Relaxed surfaces of ScInTe2 (R-3m)

Miller indices refer to the conventional cell with roughly a = 4.2 Å, c = 24.0 Å. A slab's termination, or an adsorbate's site, needn't be the most stable one. Unless it was free, the lattice is the bulk crystal's, which may come from another functional.

A (0001) slab (2 In, 2 Sc and 4 Te atoms), relaxed in RPBE:
8
Lattice="4.3044 0 0 0 7.4555 0 0 0 23.0513" pbc="T T F"
In 0 0.112 7.862
Te 2.152 6.192 9.83
Te 0 2.518 9.879
Sc 2.152 1.243 11.526
Sc 0 4.97 11.526
Te 2.152 3.749 13.221
Te 0 7.423 13.172
In 0 2.374 15.189

A (0001) slab with N added as an adsorbate (4 In, 1 N, 4 Sc and 8 Te atoms), relaxed in RPBE with the first 10 atoms held:
17
Lattice="4.3044 7.4555 0 -4.3044 7.4555 0 0 0 23.0513" pbc="T T F"
In 0 0.112 6.612
In 0 7.567 6.612
Te 0 2.518 8.629
Te -2.152 6.192 8.58
Te 2.152 6.192 8.58
Te 0 9.974 8.629
Sc 0 4.97 10.276
Sc -2.152 8.698 10.276
Sc 2.152 8.698 10.276
Sc 0 12.426 10.276
N -2.152 4.747 10.415
Te -0.009 7.424 11.916
Te 0.009 14.879 11.916
Te -2.152 11.173 11.973
Te 2.152 10.929 12.34
In 0.213 2.225 14.059
In -0.213 9.681 14.059

A (0001) slab with N added as an adsorbate (4 In, 1 N, 4 Sc and 8 Te atoms), relaxed in RPBE with the first 10 atoms held:
17
Lattice="4.3044 7.4555 0 -4.3044 7.4555 0 0 0 23.0513" pbc="T T F"
In 0 0.112 6.612
In 0 7.567 6.612
Te 0 2.518 8.629
Te -2.152 6.192 8.58
Te 2.152 6.192 8.58
Te 0 9.974 8.629
Sc 0 4.97 10.276
Sc -2.152 8.698 10.276
Sc 2.152 8.698 10.276
Sc 0 12.426 10.276
Te 0.181 7.267 11.938
Te 4.124 7.267 11.938
Te 2.152 11.139 11.984
Te 2.152 4.224 12.16
N -2.152 9.571 12.154
In 0.389 2.09 13.941
In -0.389 9.545 13.941

A (0001) slab (4 In, 4 Sc and 8 Te atoms), relaxed in RPBE with the first 10 atoms held:
16
Lattice="4.3044 7.4555 0 -4.3044 7.4555 0 0 0 23.0513" pbc="T T F"
In 0 0.112 6.612
In 0 7.567 6.612
Te 0 2.518 8.629
Te -2.152 6.192 8.58
Te 2.152 6.192 8.58
Te 0 9.974 8.629
Sc 0 4.97 10.276
Sc -2.152 8.698 10.276
Sc 2.152 8.698 10.276
Sc 0 12.426 10.276
Te 0 7.424 11.926
Te 0 14.879 11.926
Te -2.152 3.747 11.973
Te 2.152 3.751 11.972
In 0 2.374 13.941
In 0 9.83 13.941

A (0001) slab (4 In, 4 Sc and 8 Te atoms), relaxed in r2SCAN+rVV10:
16
Lattice="4.1982 0 0 0 7.2715 0 0 0 30.6798" pbc="T T F"
In 0 0.06 7.777
Te 0 2.455 9.717
Te 2.099 6.04 9.71
Sc 2.099 1.227 11.336
Sc 0 4.831 11.423
Te 0 7.27 13.043
Te 2.099 3.638 13.074
In 2.099 6.08 15.29
In 0 2.403 15.389
Te 2.099 1.213 17.637
Te 0 4.846 17.605
Sc 2.099 3.652 19.257
Sc 0 7.257 19.344
Te 0 2.444 20.969
Te 2.099 6.028 20.963
In 2.099 1.152 22.903

A (0001) slab with In2Te4 beyond the crystal's formula (4 In, 2 Sc and 8 Te atoms), relaxed in r2SCAN+rVV10:
14
Lattice="4.1982 0 0 0 7.2715 0 0 0 27.3351" pbc="T T F"
Te 0.576 2.741 7.932
Te 2.675 6.376 7.932
In 2.675 1.529 9.356
In 0.576 5.164 9.356
Te 2.686 1.551 12.145
Te 0.587 5.187 12.145
Sc 0.59 0.34 13.774
Sc 2.689 3.976 13.774
Te 0.584 2.757 15.419
Te 2.683 6.393 15.419
In 2.742 1.601 17.788
In 0.643 5.237 17.788
Te 0.642 0.389 19.258
Te 2.741 4.025 19.258

A (10-14) slab (5 In, 5 Sc and 10 Te atoms), relaxed in r2SCAN+rVV10:
20
Lattice="4.1982 0 0 0 9.2601 0 0 0 27.6053" pbc="T T F"
In 2.099 2.674 7.529
Te 0 5.311 7.469
Te 0 0.041 7.689
Sc 2.099 7.272 7.889
Sc 0 0.112 10.643
In 0 4.753 10.604
Te 2.099 7.279 10.67
Te 2.099 2.16 10.788
Te 0 9.137 13.574
Sc 2.099 1.903 13.803
In 2.099 6.533 13.803
Te 0 3.93 14.031
Te 2.099 1.647 16.817
Te 2.099 5.788 16.935
Sc 0 3.695 16.963
In 0 8.314 17.001
Sc 2.099 5.795 19.716
Te 0 3.766 19.917
In 2.099 1.133 20.076
Te 0 7.756 20.137

A (01-12) slab (4 In, 4 Sc and 8 Te atoms), relaxed in r2SCAN+rVV10:
16
Lattice="4.1982 0 0 0 8.2538 0 0 0 28.6255" pbc="T T F"
Te 0 6.45 7.45
In 0 3.695 8.665
Sc 2.099 7.085 9.264
Te 0 0.232 10.813
Te 2.099 4.767 10.908
In 2.099 1.9 12.594
Sc 0 6.146 12.579
Te 2.099 7.315 14.224
Te 0 3.854 14.401
In 0 1.016 16.032
Sc 2.099 5.024 16.046
Te 0 6.402 17.717
Te 2.099 2.684 17.812
Sc 0 4.084 19.362
In 2.099 7.475 19.961
Te 2.099 4.719 21.176

A (20-25) slab (14 In, 14 Sc and 28 Te atoms), relaxed in r2SCAN+rVV10:
56
Lattice="8.3964 0 0 -2.0991 16.9032 0 0 0 26.7794" pbc="T T F"
In 0 11.482 7.225
Te 2.092 13.727 7.645
Te 6.304 13.725 7.648
Sc 0 15.475 8.575
Sc 4.198 15.506 8.582
Te -0.005 0.611 8.814
Te 4.203 0.61 8.817
In 2.099 3.237 9.098
In 6.297 3.202 9.112
Te 0.002 5.882 9.397
Te 4.197 5.882 9.386
Sc 2.104 7.677 10.273
Sc 6.292 7.677 10.271
Te -0.001 9.725 10.449
Te 4.199 9.7 10.502
In 2.14 12.39 10.566
In 6.257 12.389 10.569
Te 0 14.832 11.307
Te 4.198 14.845 11.299
Sc 0.008 0 11.693
Sc 2.091 16.901 11.694
Te 2.1 1.996 12.18
Te 6.297 1.987 12.189
In -0.004 4.652 12.35
In 4.202 4.655 12.352
Te 2.093 7.063 13.02
Te 6.303 7.066 13.019
Sc 0.001 9.114 13.395
Sc 4.197 9.093 13.384
Te 2.105 11.144 13.759
Te 6.291 11.141 13.761
In -0.004 13.552 14.427
In 4.202 13.555 14.429
Te 2.099 16.21 14.599
Te 6.298 16.22 14.591
Sc 2.107 1.305 15.086
Sc 6.289 1.303 15.086
Te 0 3.361 15.48
Te 4.198 3.375 15.472
In 2.058 5.817 16.213
In 6.338 5.818 16.21
Te -0.001 8.506 16.278
Te 4.199 8.482 16.33
Sc 2.094 10.529 16.507
Sc 6.302 10.529 16.508
Te 0.001 12.325 17.393
Te 4.197 12.324 17.382
In 2.1 14.97 17.682
In 6.298 15.005 17.668
Te 2.095 0.693 17.962
Te 6.302 0.693 17.966
Sc 0 2.701 18.197
Sc 4.199 2.732 18.205
Te 2.106 4.48 19.134
Te 6.29 4.482 19.131
In 4.198 6.725 19.555

A (10-11) slab (8 In, 8 Sc and 16 Te atoms), relaxed in r2SCAN+rVV10:
32
Lattice="8.2538 0 0 2.1354 8.1203 0 0 0 29.2744" pbc="T T F"
In 5.648 5.038 7.329
Te 7.125 2.475 8.264
Te 8.202 6.519 8.267
Sc 8.151 0.036 9.47
Sc 9.18 4.09 9.459
Te 2.284 1.568 10.124
Te 3.391 5.625 10.09
In 5.262 2.915 10.858
In 6.338 7.059 10.857
Te 7.004 0.323 11.99
Te 8.053 4.401 12
Sc 1.125 1.884 12.843
Sc 2.197 5.925 12.854
Te 3.396 3.448 13.795
Te 4.452 7.512 13.802
In 5.197 0.797 14.638
In 6.26 4.872 14.636
Te 8.061 2.221 15.479
Te 9.14 6.277 15.473
Sc 2.079 3.786 16.431
Sc 3.141 7.864 16.42
Te 3.403 1.268 17.275
Te 4.453 5.346 17.285
In 6.195 2.754 18.417
In 7.255 6.731 18.417
Te 8.066 0.044 19.184
Te 9.173 4.101 19.15
Sc 2.277 1.579 19.815
Sc 3.306 5.633 19.805
Te 4.332 3.194 21.01
Te 5.39 7.271 21.007
In 5.809 0.631 21.946

A (10-17) slab (12 In, 12 Sc and 24 Te atoms), relaxed in r2SCAN+rVV10:
48
Lattice="8.3964 0 0 -2.0991 11.5853 0 0 0 29.7563" pbc="T T F"
In 0 7.775 7.712
Te 2.094 5.534 8.299
Te 6.304 5.528 8.296
Te 2.105 1.611 9.025
Te 6.292 1.604 9.04
Sc 0.004 3.638 8.99
Sc 4.196 3.605 8.973
In 2.112 10.763 9.784
In 6.28 10.734 9.867
Te 0 8.275 10.803
Te 4.198 8.275 10.752
Sc 2.116 6.3 11.168
Sc 6.281 6.298 11.164
Te 4.198 4.247 11.681
Te 0.001 4.266 11.701
In 2.091 1.784 12.274
In 6.305 1.788 12.291
Te 2.094 10.934 13.183
Te 6.302 10.934 13.211
Sc 4.203 8.904 13.61
Sc -0.005 8.914 13.695
Te 2.1 6.893 14.044
Te 6.297 6.89 14.044
In 0.005 4.469 14.879
In 4.193 4.454 14.877
Te 2.098 2.029 15.712
Te 6.298 2.033 15.713
Sc 4.203 0.009 16.061
Sc 8.392 0.019 16.146
Te 4.193 9.574 16.545
Te 0.005 9.574 16.574
In 2.107 7.139 17.482
In 6.29 7.135 17.466
Te 0 4.676 18.075
Te 4.198 4.657 18.056
Sc 2.082 2.623 18.588
Sc 6.314 2.625 18.592
Te 0 0.648 19.004
Te 4.199 0.648 18.954
In 4.215 9.774 19.889
In -0.013 9.745 19.973
Te 2.093 7.312 20.731
Te 6.303 7.319 20.716
Sc 0.002 5.318 20.783
Sc 4.194 5.285 20.766
Te 2.104 3.389 21.457
Te 6.291 3.395 21.46
In 4.198 1.148 22.044

A (21-34) slab (8 In, 8 Sc and 16 Te atoms), relaxed in r2SCAN+rVV10:
32
Lattice="8.2538 0 0 2.1354 10.9002 0 0 0 24.4057" pbc="T T F"
Te 8.233 9.615 7.316
In 4.286 1.52 7.379
Te 2.085 4.563 7.464
Sc 9.426 7.15 8
Te 6.958 2.554 8.681
In 4.784 5.427 8.734
Te 3.445 8.318 9.048
Sc 10.195 10.848 9.066
In 6.467 9.284 9.966
Te 2.275 1.185 10.104
Sc 1.018 3.825 10.068
Te 8.019 6.503 10.3
In 5.37 2.256 11.391
Te 3.336 4.976 11.594
Sc 2.126 7.628 11.633
Te 9.078 10.315 11.589
Sc 1.077 0.637 12.773
Te 8.12 3.29 12.812
Te 4.514 8.851 12.816
In 6.087 6.009 13.015
Te 3.438 1.763 14.105
Sc 2.186 4.44 14.338
Te 9.181 7.08 14.302
In 7.126 9.882 14.44
Sc 3.398 8.318 15.34
Te 10.148 10.847 15.358
In 6.673 2.839 15.672
Te 4.498 5.711 15.724
Sc 2.03 1.115 16.405
Te 1.118 3.703 16.942
In 7.171 6.745 17.027
Te 5.359 9.551 17.089

A (12-38) slab (9 In, 9 Sc and 18 Te atoms), relaxed in r2SCAN+rVV10:
36
Lattice="9.2601 0 0 -3.8066 10.4348 0 0 0 27.1103" pbc="T T F"
Te 5.891 2.051 7.496
In 3.365 0.472 8.282
Te 3.707 5.488 8.639
Sc 7.29 0.212 9.046
In 1.274 4.056 9.633
Te 5.651 8.926 9.617
Sc 5.317 3.547 9.904
Te 1.479 8.974 9.966
In -1.106 7.232 10.966
Sc 3.695 7.17 10.956
Te 3.291 2.032 11.184
Te 7.492 1.961 11.152
In 0.721 0.206 12.169
Te 5.64 5.387 12.178
Sc 5.426 0.264 12.392
Te 1.555 5.622 12.393
Te 3.729 8.993 13.495
In -1.08 3.829 13.555
Sc 3.55 3.829 13.555
Te -0.436 9.099 13.615
Te 5.545 2.036 14.717
Sc 1.674 7.393 14.719
Te 1.461 2.27 14.932
In 6.38 7.451 14.941
Te 3.81 5.625 15.926
Te -0.392 5.696 15.958
In 8.207 0.426 16.144
Sc 3.405 0.487 16.155
Te 1.815 9.119 17.145
Sc 1.783 4.11 17.206
In 5.826 3.601 17.477
Te -2.357 9.166 17.493
Sc -0.19 7.446 18.064
Te 3.393 2.169 18.471
In 3.735 7.185 18.828
Te 1.209 5.606 19.615
